Relaxed structures: Al0.875Ga0.125N/AlN on GaN(0001)

Each layer is strained to the substrate's lattice, and an alloy is one quasirandom cell.

A superlattice of the two layers (Al46Ga2N48), relaxed in r2SCAN:
96
Lattice="6.364 0 0 -3.182 5.5114 0 0 0 29.487" pbc="T T T"
N 1.591 0.919 0.656
N 4.773 0.918 0.661
N 0 3.674 0.66
N 3.182 3.674 0.66
Al 0.001 1.836 1.207
Al 3.181 1.836 1.207
Al -1.591 4.594 1.205
Al 1.591 4.593 1.21
N 0.002 1.836 3.11
N 3.18 1.836 3.11
N -1.591 4.595 3.107
N 1.591 4.593 3.117
Al 1.591 0.917 3.664
Al 4.773 0.922 3.66
Al -0.004 3.673 3.657
Al 3.186 3.673 3.657
N 1.591 0.916 5.576
N 4.773 0.959 5.565
N -0.038 3.655 5.558
N 3.22 3.655 5.558
Al 0.004 1.839 6.128
Al 3.178 1.839 6.128
Al -1.591 4.594 6.136
Ga 1.591 4.589 6.13
N 0.036 1.859 8.036
N 3.146 1.859 8.036
N -1.591 4.593 8.055
N 1.591 4.553 8.094
Al 1.591 0.919 8.612
Ga 4.773 0.927 8.622
Al -0.007 3.672 8.622
Al 3.189 3.672 8.622
N 1.591 0.919 10.524
N -0.003 3.672 10.53
N 3.185 3.672 10.53
N 4.773 0.922 10.588
Al 0.006 1.84 11.093
Al 3.176 1.84 11.093
Al -1.591 4.593 11.083
Al 1.591 4.586 11.086
N 0.004 1.839 12.995
N 3.178 1.838 12.995
N -1.591 4.594 12.989
N 1.591 4.589 12.991
Al 1.591 0.918 13.544
Al 4.773 0.918 13.533
Al 0 3.675 13.541
Al 3.182 3.675 13.541
N 1.591 0.917 15.445
N 4.773 0.918 15.439
N -0.001 3.675 15.443
N 3.183 3.675 15.443
Al -0.001 1.837 15.989
Al 3.183 1.837 15.989
Al -1.591 4.592 15.992
Al 1.591 4.593 15.989
N 0 1.837 17.893
N 3.182 1.837 17.893
N -1.591 4.592 17.894
N 1.591 4.593 17.893
Al 1.591 0.919 18.44
Al 4.773 0.918 18.441
Al 0 3.674 18.441
Al 3.182 3.674 18.441
N 1.591 0.918 20.343
N 4.773 0.918 20.343
N 0 3.674 20.343
N 3.182 3.674 20.343
Al 0 1.837 20.891
Al 3.182 1.837 20.891
Al -1.591 4.593 20.891
Al 1.591 4.593 20.891
N 0 1.837 22.794
N 3.182 1.837 22.794
N -1.591 4.593 22.795
N 1.591 4.593 22.794
Al 1.591 0.918 23.343
Al 4.773 0.918 23.341
Al 0 3.674 23.342
Al 3.182 3.674 23.342
N 1.591 0.918 25.246
N 4.773 0.918 25.245
N 0 3.674 25.245
N 3.182 3.674 25.245
Al 0 1.837 25.792
Al 3.182 1.837 25.792
Al -1.591 4.592 25.793
Al 1.591 4.593 25.792
N -0.001 1.837 27.696
N 3.183 1.837 27.696
N -1.591 4.592 27.696
N 1.591 4.593 27.696
Al 1.591 0.919 28.243
Al 4.773 0.918 28.244
Al 0 3.674 28.245
Al 3.182 3.674 28.245

A superlattice of the two layers (Al45Ga3N48), relaxed in r2SCAN:
96
Lattice="6.364 0 0 -3.182 5.5114 0 0 0 29.487" pbc="T T T"
N 0.002 1.836 0.648
N 3.18 1.836 0.648
N -1.591 4.595 0.644
N 1.591 4.593 0.655
Al 1.591 0.917 1.2
Al 4.773 0.922 1.196
Al -0.004 3.673 1.193
Al 3.186 3.673 1.193
N 1.591 0.916 3.109
N 4.773 0.96 3.099
N -0.038 3.655 3.091
N 3.22 3.655 3.091
Al 0.004 1.839 3.661
Al 3.178 1.839 3.661
Al -1.591 4.594 3.668
Ga 1.591 4.589 3.663
N 0.036 1.859 5.566
N 3.146 1.859 5.566
N -1.591 4.593 5.584
N 1.591 4.552 5.624
Al 1.591 0.918 6.139
Ga 4.773 0.926 6.153
Al -0.007 3.672 6.151
Al 3.189 3.672 6.151
N 1.591 0.918 8.048
N 4.773 0.921 8.117
N -0.003 3.672 8.058
N 3.185 3.672 8.058
Al 0.007 1.839 8.619
Al 3.175 1.839 8.619
Al -1.591 4.595 8.609
Al 1.591 4.586 8.616
N 0.007 1.837 10.518
N 3.175 1.837 10.518
N -1.591 4.596 10.512
N 1.591 4.589 10.521
Al 1.591 0.918 11.074
Al 4.773 0.921 11.055
Al -0.003 3.673 11.063
Al 3.185 3.673 11.063
N 1.591 0.918 12.983
N 4.773 0.96 12.958
N -0.036 3.654 12.962
N 3.218 3.654 12.962
Al 0 1.837 13.53
Al 3.182 1.837 13.53
Al -1.591 4.593 13.533
Ga 1.591 4.594 13.535
N -0.001 1.837 15.438
N 3.183 1.837 15.438
N -1.591 4.592 15.44
N 1.591 4.593 15.498
Al 1.591 0.919 15.989
Al 4.773 0.925 16
Al -0.006 3.671 16
Al 3.188 3.67 16
N 1.591 0.919 17.895
N 4.773 0.923 17.901
N -0.003 3.672 17.901
N 3.185 3.672 17.901
Al 0.001 1.837 18.448
Al 3.181 1.837 18.448
Al -1.591 4.594 18.448
Al 1.591 4.593 18.44
N 0.001 1.837 20.349
N 3.181 1.837 20.349
N -1.591 4.594 20.348
N 1.591 4.593 20.344
Al 1.591 0.919 20.895
Al 4.773 0.918 20.892
Al 0 3.675 20.892
Al 3.181 3.675 20.892
N 1.591 0.919 22.796
N 4.773 0.918 22.794
N 0 3.675 22.794
N 3.182 3.675 22.794
Al 0 1.837 23.34
Al 3.182 1.837 23.34
Al -1.591 4.593 23.341
Al 1.591 4.593 23.341
N -0.001 1.837 25.241
N 3.183 1.837 25.241
N -1.591 4.592 25.242
N 1.591 4.593 25.242
Al 1.591 0.919 25.785
Al 4.773 0.918 25.788
Al 0 3.674 25.788
Al 3.182 3.674 25.788
N 1.591 0.919 27.685
N 4.773 0.918 27.689
N 0.001 3.674 27.689
N 3.181 3.674 27.689
Al 0.001 1.836 28.235
Al 3.181 1.836 28.235
Al -1.591 4.594 28.233
Al 1.591 4.593 28.239
